Relaxed structures from a DFT study of an adlayer of MoCp on Si-terminated hexagonal MoSi2(10-11)

They can include metastable forms and reference structures, such as a clean host or a free molecule. Learned potentials proposed many of the starting structures, and made any amorphous part.

A slab (C25H25Mo35Si70, net moment 0.2 μB), relaxed in rev-vdW-DF2 with the first 45 atoms held:
155
Lattice="13.8718 0 0 -5.2924 12.8226 0 0 0 27.5" pbc="T T F"
Si 7.802 1.327 6.018
Si 2.546 1.763 6
Si 3.97 3.891 6.018
Si -1.287 4.328 6
Si 0.137 6.456 6.018
Si 8.752 6.892 6
Si -3.696 9.02 6.018
Si 4.919 9.457 6
Si 6.343 11.585 6.018
Si 1.086 12.021 6
Si 11.927 1.24 6.596
Si 8.094 3.804 6.596
Si 4.261 6.369 6.596
Si 0.429 8.933 6.596
Si -3.404 11.498 6.596
Si 5.538 2.025 7.139
Mo 0.258 2.458 7.148
Si 1.705 4.59 7.139
Mo 10.297 5.023 7.148
Si -2.128 7.154 7.139
Mo 6.464 7.587 7.148
Si 7.911 9.719 7.139
Mo 2.631 10.152 7.148
Si 4.079 12.283 7.139
Mo -1.202 12.716 7.148
Mo 9.633 1.958 7.717
Mo 5.8 4.523 7.717
Mo 1.968 7.087 7.717
Mo -1.865 9.652 7.717
Mo 8.174 12.216 7.717
Mo 7.054 0.176 8.287
Si 1.803 0.589 8.296
Mo 3.221 2.74 8.287
Si 11.842 3.153 8.296
Mo -0.612 5.305 8.287
Si 8.009 5.718 8.296
Mo 9.427 7.869 8.287
Si 4.176 8.282 8.296
Mo 5.594 10.434 8.287
Si 0.343 10.847 8.296
Si 11.172 0.112 8.839
Si 7.34 2.676 8.839
Si 3.507 5.241 8.839
Si -0.326 7.805 8.839
Si -4.159 10.37 8.839
Si 13.293 1.31 9.332
Si 4.704 0.886 9.402
Si 0.809 3.423 9.403
Si 9.464 3.886 9.358
Si 10.876 6.008 9.417
Si 5.641 6.453 9.383
Si 7.098 8.555 9.413
Si 1.828 9.008 9.397
Si 3.226 11.141 9.403
Si -1.999 11.571 9.39
Si 1.158 5.861 10.038
Si 8.772 0.789 10.091
Si 4.956 3.356 10.098
Si -2.676 8.488 10.1
Si 7.357 11.008 10.11
Si 2.463 1.565 10.499
Mo 11.003 1.937 10.48
Si -1.442 4.098 10.546
Mo 7.168 4.535 10.473
Mo -4.313 12.222 10.514
Si 8.636 6.709 10.575
Mo 3.351 7.111 10.582
Si 4.854 9.267 10.574
Mo -0.422 9.646 10.623
Si 1.013 11.812 10.616
Mo 2.626 4.02 11.056
Mo -1.165 6.56 11.122
Mo 5.072 11.754 11.106
Mo 6.484 1.524 11.182
Mo 9.003 9.225 11.247
Mo 0.049 2.228 11.564
Mo 10.065 4.737 11.592
Mo 6.338 7.36 11.584
Mo 2.527 9.931 11.601
Mo -1.342 12.587 11.591
Si 1.058 7.621 11.74
Si 12.615 0.122 11.787
Si 4.891 5.265 11.812
Si 8.717 2.654 11.867
Si -2.64 10.493 11.95
Si 0.247 4.645 12.305
Si 10.356 7.108 12.307
Si 2.923 12.443 12.311
Si 3.994 2.248 12.38
Si 6.635 9.838 12.367
Si 1.735 0.496 12.694
Si 11.642 2.976 12.754
Si 6.337 3.609 12.82
Si 7.862 5.493 12.81
Si 4.395 8.201 12.807
Si -1.434 8.462 12.776
Si 10.345 0.848 12.873
Si 8.839 11.204 13.071
Si 2.46 5.364 13.187
Si 0.653 9.509 13.267
Mo 0.741 11.968 13.27
Mo 1.797 2.98 13.722
Mo -3.713 9.053 13.756
Mo 2.37 7.735 13.906
Mo 6.492 11.833 13.861
H 4.653 1.626 14.539
H 3.93 10.549 14.622
C 5.189 0.727 14.822
H 7.313 1.436 14.838
H 13.195 1.634 14.803
C 6.597 0.632 14.996
C 4.793 10.961 15.139
H -1.741 12.032 15.05
C -0.688 12.29 15.119
C 0.249 2.063 15.178
H 1.594 0.272 15.297
H 9.462 6.523 15.304
H -1.789 7.161 15.264
H 6.169 9.188 15.255
C 1.473 1.348 15.396
H 9.53 0.29 15.522
C 9.882 7.508 15.491
C -2.607 7.853 15.464
C 5.996 10.242 15.451
C 0.368 11.419 15.528
C 1.591 12.138 15.454
C 0.464 3.412 15.577
H -0.295 4.191 15.556
C 4.968 12.311 15.574
H 3.657 5.671 15.748
H 2.569 11.763 15.722
H 0.905 5.847 15.754
C 3.053 6.572 15.814
C 1.615 6.66 15.826
C 9.15 8.682 15.829
C -2.49 9.241 15.796
C 2.44 2.265 15.901
H 8.072 8.734 15.933
H -1.573 9.811 15.865
H 0.263 10.419 15.929
C 1.815 3.529 16.028
C 3.57 7.883 15.954
C 1.267 8.022 15.974
H 4.618 8.143 16.031
C 2.472 8.785 16.035
C -3.79 9.753 16.023
H 0.251 8.391 16.07
C 6.91 11.156 16.052
C 6.281 12.435 16.112
H 3.452 2.025 16.212
H 2.546 9.853 16.191
H -4.015 10.777 16.305
H 7.892 10.926 16.441
H 12.012 0.521 16.519
H 2.273 4.392 16.487

A slab (C25H25Mo35Si70), relaxed in rev-vdW-DF2 with the first 45 atoms held:
155
Lattice="13.8718 0 0 -5.2924 12.8226 0 0 0 27.5" pbc="T T F"
Si 7.802 1.327 6.018
Si 2.546 1.763 6
Si 3.97 3.891 6.018
Si -1.287 4.328 6
Si 0.137 6.456 6.018
Si 8.752 6.892 6
Si -3.696 9.02 6.018
Si 4.919 9.457 6
Si 6.343 11.585 6.018
Si 1.086 12.021 6
Si 11.927 1.24 6.596
Si 8.094 3.804 6.596
Si 4.261 6.369 6.596
Si 0.429 8.933 6.596
Si -3.404 11.498 6.596
Si 5.538 2.025 7.139
Mo 0.258 2.458 7.148
Si 1.705 4.59 7.139
Mo 10.297 5.023 7.148
Si -2.128 7.154 7.139
Mo 6.464 7.587 7.148
Si 7.911 9.719 7.139
Mo 2.631 10.152 7.148
Si 4.079 12.283 7.139
Mo -1.202 12.716 7.148
Mo 9.633 1.958 7.717
Mo 5.8 4.523 7.717
Mo 1.968 7.087 7.717
Mo -1.865 9.652 7.717
Mo 8.174 12.216 7.717
Mo 7.054 0.176 8.287
Si 1.803 0.589 8.296
Mo 3.221 2.74 8.287
Si 11.842 3.153 8.296
Mo -0.612 5.305 8.287
Si 8.009 5.718 8.296
Mo 9.427 7.869 8.287
Si 4.176 8.282 8.296
Mo 5.594 10.434 8.287
Si 0.343 10.847 8.296
Si 11.172 0.112 8.839
Si 7.34 2.676 8.839
Si 3.507 5.241 8.839
Si -0.326 7.805 8.839
Si -4.159 10.37 8.839
Si 1.793 9.008 9.337
Si 4.675 0.878 9.421
Si 13.317 1.335 9.361
Si 0.896 3.432 9.416
Si 9.473 3.88 9.381
Si 10.879 6.008 9.411
Si 5.658 6.445 9.409
Si 7.065 8.582 9.412
Si 3.213 11.113 9.419
Si -2.037 11.574 9.355
Si 8.822 0.737 10.025
Si 4.988 3.37 10.104
Si 1.149 5.897 10.137
Si -2.726 8.474 10.089
Si 7.33 11.05 10.103
Mo 11.032 1.963 10.508
Mo 3.345 7.121 10.533
Si 4.828 9.274 10.543
Mo -0.498 9.62 10.464
Mo -4.338 12.233 10.452
Si 2.413 1.589 10.574
Si -1.36 4.14 10.56
Mo 7.209 4.561 10.603
Si 8.651 6.692 10.615
Si 0.959 11.798 10.56
Mo 6.549 1.446 11.123
Mo -1.141 6.619 11.114
Mo 8.896 9.213 11.147
Mo 5.057 11.747 11.152
Mo 2.811 4.095 11.3
Mo 0.109 2.239 11.576
Mo 10.153 4.753 11.603
Mo 6.299 7.475 11.613
Mo 2.439 9.939 11.559
Mo -1.427 12.423 11.58
Si 8.835 2.46 11.847
Si 12.564 0.214 11.862
Si 1.105 7.852 11.853
Si -2.764 10.328 11.887
Si 5.026 5.379 11.987
Si 4.165 1.955 12.288
Si 10.552 7.3 12.315
Si 2.724 12.422 12.303
Si 0.383 4.675 12.357
Si 6.461 9.913 12.404
Si 11.815 3.06 12.708
Si 0.138 10.66 12.696
Si 1.677 0.312 12.762
Si 6.227 3.296 12.794
Si 4.1 8.171 12.804
Si 8.712 11.184 12.759
Si 10.242 0.781 12.939
Si -1.186 8.529 12.882
Si 2.577 6.124 13.123
Si 8.23 4.375 13.173
Mo 8.365 6.782 13.285
Mo 3.907 3.894 13.735
Mo 0.159 6.613 13.839
Mo 3.975 10.712 13.801
Mo 6.48 11.954 14.001
H -0.021 1.282 14.642
H 1.478 9.101 14.555
H 11.428 5.332 14.67
H 6.68 9.032 14.682
C 7.309 8.174 14.906
H 1.342 11.786 14.936
H 5.83 6.501 14.976
H 9.369 9.071 15
C 2.226 9.731 15.032
C 6.853 6.847 15.109
C 8.722 8.202 15.103
C 13.236 0.584 15.202
H 3.119 1.342 15.183
C -1.563 5.749 15.156
C 2.16 11.133 15.234
H 5.758 1.928 15.282
H -0.247 3.95 15.313
C 3.551 2.312 15.418
H -4.6 11.61 15.381
C 4.942 2.627 15.46
C -0.373 5.019 15.468
C 7.979 6.056 15.497
C 9.13 6.89 15.491
H -2.085 7.913 15.493
H 11.393 1.772 15.636
C -1.363 7.104 15.556
H 3.774 8.227 15.646
C 3.457 9.266 15.592
C 8.305 12.07 15.556
C 11.935 0.833 15.707
C 2.83 3.492 15.757
H 1.75 3.566 15.805
C 5.074 3.997 15.844
H 7.972 5.018 15.82
H 10.125 6.577 15.774
C 3.342 11.537 15.914
C 3.777 4.535 16.023
H 6.006 4.524 15.997
C 0.561 5.928 16.044
C -0.043 7.22 16.087
C 4.138 10.379 16.151
H 3.552 12.563 16.196
H 3.557 5.556 16.321
C 7.214 11.489 16.253
H 1.542 5.687 16.431
C 6.197 12.477 16.362
H 0.406 8.126 16.486
H 5.066 10.311 16.703
H 7.198 10.485 16.67
H 5.291 12.393 16.942

A slab (C25H25Mo35Si70, net moment 0.6 μB), relaxed in rev-vdW-DF2 with the first 45 atoms held:
155
Lattice="13.8718 0 0 -5.2924 12.8226 0 0 0 27.5" pbc="T T F"
Si 7.802 1.327 6.018
Si 2.546 1.763 6
Si 3.97 3.891 6.018
Si -1.287 4.328 6
Si 0.137 6.456 6.018
Si 8.752 6.892 6
Si -3.696 9.02 6.018
Si 4.919 9.457 6
Si 6.343 11.585 6.018
Si 1.086 12.021 6
Si 11.927 1.24 6.596
Si 8.094 3.804 6.596
Si 4.261 6.369 6.596
Si 0.429 8.933 6.596
Si -3.404 11.498 6.596
Si 5.538 2.025 7.139
Mo 0.258 2.458 7.148
Si 1.705 4.59 7.139
Mo 10.297 5.023 7.148
Si -2.128 7.154 7.139
Mo 6.464 7.587 7.148
Si 7.911 9.719 7.139
Mo 2.631 10.152 7.148
Si 4.079 12.283 7.139
Mo -1.202 12.716 7.148
Mo 9.633 1.958 7.717
Mo 5.8 4.523 7.717
Mo 1.968 7.087 7.717
Mo -1.865 9.652 7.717
Mo 8.174 12.216 7.717
Mo 7.054 0.176 8.287
Si 1.803 0.589 8.296
Mo 3.221 2.74 8.287
Si 11.842 3.153 8.296
Mo -0.612 5.305 8.287
Si 8.009 5.718 8.296
Mo 9.427 7.869 8.287
Si 4.176 8.282 8.296
Mo 5.594 10.434 8.287
Si 0.343 10.847 8.296
Si 11.172 0.112 8.839
Si 7.34 2.676 8.839
Si 3.507 5.241 8.839
Si -0.326 7.805 8.839
Si -4.159 10.37 8.839
Si 13.318 1.334 9.34
Si 4.663 0.875 9.42
Si 0.863 3.464 9.413
Si 9.48 3.888 9.394
Si 10.904 5.988 9.437
Si 5.645 6.444 9.38
Si 7.045 8.555 9.425
Si 1.801 9.021 9.374
Si 3.226 11.127 9.41
Si -2.022 11.571 9.389
Si 8.813 0.757 10.084
Si 4.959 3.348 10.076
Si 1.118 5.911 10.123
Si -2.716 8.45 10.148
Si 7.328 10.991 10.108
Mo 3.337 7.093 10.444
Mo 11.041 1.953 10.51
Mo 7.174 4.517 10.49
Mo -0.501 9.648 10.521
Si 0.976 11.823 10.542
Mo -4.326 12.189 10.524
Si 2.404 1.557 10.567
Si -1.38 4.127 10.627
Si 8.643 6.676 10.624
Si 4.788 9.251 10.637
Mo 6.525 1.513 11.077
Mo 5.052 11.737 11.125
Mo 2.737 4.062 11.173
Mo -1.084 6.618 11.213
Mo 8.88 9.189 11.151
Mo 0.084 2.194 11.557
Mo 10.109 4.75 11.644
Mo 6.257 7.34 11.617
Mo 2.454 9.955 11.586
Mo -1.385 12.513 11.635
Si 12.534 0.114 11.727
Si 4.893 5.282 11.808
Si 8.835 2.6 11.856
Si 1.072 7.977 11.92
Si -2.738 10.425 11.902
Si 4.095 2.166 12.301
Si 6.592 9.837 12.342
Si 2.591 12.464 12.338
Si 0.344 4.597 12.412
Si 10.416 7.213 12.364
Si 2.482 6.069 12.725
Si 1.65 0.374 12.772
Si 7.865 5.556 12.832
Si 4.014 7.984 12.774
Si 0.216 10.699 12.76
Si 10.217 0.781 12.859
Si 11.823 2.825 12.883
Si 6.626 3.485 12.878
Si -1.286 8.541 13.015
Si 8.761 11.042 13.088
Mo 5.964 1.242 13.646
Mo 0.244 6.643 13.839
Mo -3.623 9.156 13.886
Mo 6.245 11.764 13.97
Mo 13.39 0.831 14.102
H 3.464 10.476 14.169
H 1.743 2.773 14.758
C 4.253 10.798 14.842
H 9.025 6.574 15.045
H -0.727 3.714 15.147
H 7.507 8.784 15.063
H 1.836 8.888 15.135
H 5.459 8.933 15.055
H -1.124 12.169 15.22
H 9.005 0.096 15.287
C 0.957 2.258 15.307
H 3.054 6.482 15.284
C 5.333 9.987 15.289
C 4.862 0.16 15.422
H 3.549 1.982 15.382
C 9.345 7.565 15.359
C 1.367 7.95 15.423
C 8.537 8.73 15.395
C 4.401 12.091 15.411
C 4.537 1.549 15.479
C -0.36 2.748 15.484
C 2.002 6.672 15.471
C 6.265 0.026 15.631
C 5.736 2.277 15.718
H 1.525 11.912 15.655
C 6.809 1.339 15.805
H 5.818 3.354 15.844
C -3.228 7.911 15.829
H 1.906 0.315 15.944
C 1.026 0.951 15.893
C 1.051 5.708 15.898
H -2.404 7.219 15.908
C 0.024 7.779 15.87
C 9.34 9.807 15.908
H 7.846 1.599 15.998
H -0.694 8.58 15.996
H 1.245 4.656 16.067
C -0.174 6.39 16.145
C 6.146 10.782 16.146
H 9.017 10.832 16.058
C 12.759 1.753 16.172
C -3.233 9.294 16.183
C 5.569 12.077 16.226
C -0.251 0.654 16.45
H 11.715 1.866 16.445
H -1.083 5.914 16.505
H -2.398 9.867 16.581
H 7.014 10.435 16.695
H 11.178 0.05 16.885
H 8.076 12.582 17.008

A slab (C30H30Mo36Si70), relaxed in rev-vdW-DF2 with the first 45 atoms held:
166
Lattice="13.8718 0 0 -5.2924 12.8226 0 0 0 27.5" pbc="T T F"
Si 7.802 1.327 6.018
Si 2.546 1.763 6
Si 3.97 3.891 6.018
Si -1.287 4.328 6
Si 0.137 6.456 6.018
Si 8.752 6.892 6
Si -3.696 9.02 6.018
Si 4.919 9.457 6
Si 6.343 11.585 6.018
Si 1.086 12.021 6
Si 11.927 1.24 6.596
Si 8.094 3.804 6.596
Si 4.261 6.369 6.596
Si 0.429 8.933 6.596
Si -3.404 11.498 6.596
Si 5.538 2.025 7.139
Mo 0.258 2.458 7.148
Si 1.705 4.59 7.139
Mo 10.297 5.023 7.148
Si -2.128 7.154 7.139
Mo 6.464 7.587 7.148
Si 7.911 9.719 7.139
Mo 2.631 10.152 7.148
Si 4.079 12.283 7.139
Mo -1.202 12.716 7.148
Mo 9.633 1.958 7.717
Mo 5.8 4.523 7.717
Mo 1.968 7.087 7.717
Mo -1.865 9.652 7.717
Mo 8.174 12.216 7.717
Mo 7.054 0.176 8.287
Si 1.803 0.589 8.296
Mo 3.221 2.74 8.287
Si 11.842 3.153 8.296
Mo -0.612 5.305 8.287
Si 8.009 5.718 8.296
Mo 9.427 7.869 8.287
Si 4.176 8.282 8.296
Mo 5.594 10.434 8.287
Si 0.343 10.847 8.296
Si 11.172 0.112 8.839
Si 7.34 2.676 8.839
Si 3.507 5.241 8.839
Si -0.326 7.805 8.839
Si -4.159 10.37 8.839
Si 13.312 1.323 9.343
Si 1.824 9.041 9.327
Si 4.666 0.871 9.41
Si 0.86 3.43 9.393
Si 9.477 3.883 9.389
Si 10.899 6.005 9.407
Si 5.671 6.448 9.393
Si 7.063 8.568 9.399
Si 3.235 11.152 9.403
Si -2.023 11.569 9.39
Si 1.133 5.83 10.031
Si 8.801 0.785 10.076
Si 4.989 3.341 10.065
Si -2.676 8.486 10.117
Si 7.338 10.995 10.099
Si 2.386 1.572 10.512
Mo 11.039 1.944 10.529
Mo 3.368 7.099 10.472
Mo -4.329 12.174 10.516
Si -1.34 4.102 10.608
Mo 7.178 4.572 10.562
Si 8.661 6.691 10.56
Si 4.843 9.264 10.612
Mo -0.448 9.67 10.638
Si 0.974 11.784 10.598
Mo 2.683 4.075 11.143
Mo -1.142 6.591 11.118
Mo 5.076 11.758 11.113
Mo 6.491 1.465 11.158
Mo 8.894 9.177 11.158
Mo 0.104 2.221 11.548
Mo 2.53 9.899 11.539
Mo 10.207 4.722 11.599
Mo 6.285 7.381 11.644
Si 1.122 7.718 11.579
Mo -1.419 12.555 11.588
Si 12.573 0.122 11.727
Si 4.799 5.262 11.732
Si 8.838 2.6 11.915
Si -2.662 10.414 11.975
Si 4.063 2.167 12.21
Si 10.37 7.184 12.299
Si 6.607 9.859 12.35
Si 2.836 12.391 12.271
Si 0.368 4.739 12.386
Si 1.662 0.453 12.717
Si 6.423 3.255 12.776
Si 2.541 6.108 12.813
Si 4.084 8.02 12.785
Si 10.278 0.822 12.882
Si 11.886 2.817 12.894
Si 8.322 5.383 12.873
Si -1.443 8.343 12.996
Si 8.803 11.063 13.039
Si 0.869 9.295 13.284
Mo 0.675 11.713 13.276
Mo 6.182 5.379 13.762
Mo -3.699 9.092 13.844
Mo 0.407 6.882 13.951
Mo 6.276 11.781 13.977
Mo 13.461 0.791 14.11
H 3.514 10.529 14.185
H 4.519 1.377 14.523
H -2.063 11.827 14.672
C 4.967 0.431 14.811
H 1.892 2.644 14.778
C 4.302 10.848 14.86
C -1.019 12.018 14.908
H 8.877 6.628 15.039
H 7.464 8.913 15.001
H -0.603 3.64 15.102
H 5.5 8.982 15.055
C 6.328 0.221 15.172
H 7.105 0.983 15.183
H 3.627 4.568 15.197
H 9.065 0.155 15.336
C 1.072 2.168 15.315
C 9.231 7.605 15.349
C 5.373 10.03 15.31
C 8.478 8.808 15.362
C -0.094 11.041 15.368
C 4.457 12.141 15.436
C -0.239 2.687 15.47
C 4.635 4.869 15.473
C 1.183 11.67 15.528
H 5.689 2.904 15.615
H 4.552 7.126 15.646
H -0.347 10.021 15.627
C 5.733 3.987 15.66
C 5.113 6.2 15.703
H 1.159 4.509 15.784
C 0.887 5.553 15.822
H 2.885 6.522 15.772
C 1.818 6.62 15.836
C 10.535 7.892 15.82
C 1.104 0.872 15.92
H -2.571 7.141 15.92
C 9.329 9.851 15.864
H 2.09 11.195 15.886
H 1.976 0.228 15.994
C 6.885 4.759 15.98
C -0.427 6.099 15.986
C 6.489 6.126 16.023
C 1.114 7.834 15.994
H 9.054 10.892 15.991
H -1.35 5.531 16.077
C -0.272 7.513 16.103
H 1.567 8.815 16.109
C -3.272 9.283 16.149
C 12.853 1.722 16.167
H 7.881 4.371 16.18
C 6.19 10.816 16.171
H 7.119 6.967 16.283
H -1.05 8.235 16.295
C 5.622 12.114 16.251
H 11.81 1.865 16.429
C -0.184 0.608 16.465
H -2.427 9.823 16.569
H 7.057 10.465 16.718
H 11.237 0.082 16.913
H 8.121 12.55 17.035

A slab (C30H30Mo36Si70), relaxed in rev-vdW-DF2 with the first 45 atoms held:
166
Lattice="13.8718 0 0 -5.2924 12.8226 0 0 0 27.5" pbc="T T F"
Si 7.802 1.327 6.018
Si 2.546 1.763 6
Si 3.97 3.891 6.018
Si -1.287 4.328 6
Si 0.137 6.456 6.018
Si 8.752 6.892 6
Si -3.696 9.02 6.018
Si 4.919 9.457 6
Si 6.343 11.585 6.018
Si 1.086 12.021 6
Si 11.927 1.24 6.596
Si 8.094 3.804 6.596
Si 4.261 6.369 6.596
Si 0.429 8.933 6.596
Si -3.404 11.498 6.596
Si 5.538 2.025 7.139
Mo 0.258 2.458 7.148
Si 1.705 4.59 7.139
Mo 10.297 5.023 7.148
Si -2.128 7.154 7.139
Mo 6.464 7.587 7.148
Si 7.911 9.719 7.139
Mo 2.631 10.152 7.148
Si 4.079 12.283 7.139
Mo -1.202 12.716 7.148
Mo 9.633 1.958 7.717
Mo 5.8 4.523 7.717
Mo 1.968 7.087 7.717
Mo -1.865 9.652 7.717
Mo 8.174 12.216 7.717
Mo 7.054 0.176 8.287
Si 1.803 0.589 8.296
Mo 3.221 2.74 8.287
Si 11.842 3.153 8.296
Mo -0.612 5.305 8.287
Si 8.009 5.718 8.296
Mo 9.427 7.869 8.287
Si 4.176 8.282 8.296
Mo 5.594 10.434 8.287
Si 0.343 10.847 8.296
Si 11.172 0.112 8.839
Si 7.34 2.676 8.839
Si 3.507 5.241 8.839
Si -0.326 7.805 8.839
Si -4.159 10.37 8.839
Si 13.307 1.337 9.328
Si -2.035 11.572 9.347
Si 4.652 0.866 9.415
Si 0.859 3.459 9.396
Si 9.475 3.885 9.401
Si 10.928 5.987 9.418
Si 5.668 6.436 9.39
Si 7.053 8.565 9.389
Si 1.819 9.012 9.359
Si 3.243 11.132 9.385
Si 8.799 0.787 10.1
Si 4.987 3.307 10.07
Si 1.144 5.906 10.106
Si -2.701 8.441 10.118
Si 7.318 10.997 10.1
Si 2.396 1.538 10.545
Mo 11.034 1.96 10.509
Mo -0.496 9.673 10.517
Si 1.023 11.827 10.486
Mo -4.341 12.192 10.502
Si -1.354 4.132 10.593
Mo 7.182 4.554 10.583
Si 8.703 6.693 10.605
Mo 3.412 7.076 10.554
Si 4.814 9.231 10.683
Mo 6.491 1.465 11.085
Mo 2.673 3.999 11.121
Mo 8.871 9.185 11.142
Mo 5.037 11.741 11.126
Mo -1.06 6.642 11.199
Mo 0.074 2.192 11.541
Mo 2.455 9.992 11.516
Mo 10.194 4.766 11.618
Mo 6.364 7.357 11.584
Mo -1.438 12.508 11.6
Si 12.526 0.122 11.716
Si 4.856 5.11 11.771
Si -2.747 10.398 11.787
Si 8.789 2.659 11.883
Si 1.148 7.948 11.888
Si 4.084 2.098 12.342
Si 6.613 9.848 12.313
Si 0.298 4.585 12.408
Si 10.473 7.269 12.373
Si 2.577 12.471 12.382
Si 2.42 5.962 12.69
Si 0.314 10.812 12.655
Si 1.597 0.411 12.753
Si 10.191 0.824 12.827
Si 8.242 5.494 12.849
Si 11.824 2.813 12.866
Si -1.229 8.565 12.989
Si 8.78 11.091 13.026
Si 4.464 7.19 13.133
Si 6.329 2.872 13.194
Mo 5.714 0.445 13.724
Mo 0.252 6.65 13.832
Mo 6.166 5.266 13.901
Mo -3.515 9.281 13.874
Mo 6.23 11.77 13.938
H 3.516 10.321 14.031
Mo 13.346 0.846 14.113
C 4.267 10.691 14.728
H 1.722 2.707 14.913
H 7.618 8.89 14.902
H 5.57 8.903 14.984
H -2.183 12.563 14.994
H -0.767 3.729 15.106
H 9.224 6.721 15.072
H -0.442 10.556 15.079
H 3.598 12.793 15.141
H 2.97 6.254 15.249
H 1.986 8.771 15.159
C 5.375 9.946 15.219
C 8.624 8.873 15.305
C -0.205 11.595 15.297
C 4.322 11.997 15.296
C -1.148 12.66 15.302
C 0.873 2.236 15.408
C 9.479 7.735 15.362
C 1.434 7.873 15.427
C -0.444 2.761 15.482
C 1.953 6.543 15.464
C 1.057 12.105 15.708
C 4.821 1.015 15.755
H 4.001 4.279 15.834
C 9.357 9.999 15.816
H 1.965 11.522 15.821
H 4.355 1.98 15.933
H 6.365 2.968 15.891
C 6.236 4.037 15.9
C 4.99 4.731 15.878
C 0.93 5.662 15.893
C 0.079 7.808 15.866
C -3.141 8.153 15.89
H 8.977 11.011 15.912
C 6.19 0.661 16.005
C 0.862 0.945 16.025
H 8.351 4.752 16.027
C 7.29 4.984 15.972
C 5.287 6.124 15.957
C 6.695 6.279 16.007
H 4.579 6.942 16.043
H -0.576 8.658 16.008
C 12.603 1.798 16.133
H 1.041 4.6 16.068
C -0.235 6.439 16.134
H 7.215 7.221 16.116
H -2.301 7.501 16.054
C 6.111 10.786 16.103
H 1.719 0.3 16.18
C -3.211 9.548 16.172
C 5.455 12.047 16.156
H 11.542 1.932 16.322
H 6.975 1.292 16.413
C 13.415 0.687 16.49
H -1.18 6.035 16.489
H -2.418 10.164 16.594
H 6.982 10.489 16.677
H 10.994 0.049 16.811
H 7.821 12.633 17.053
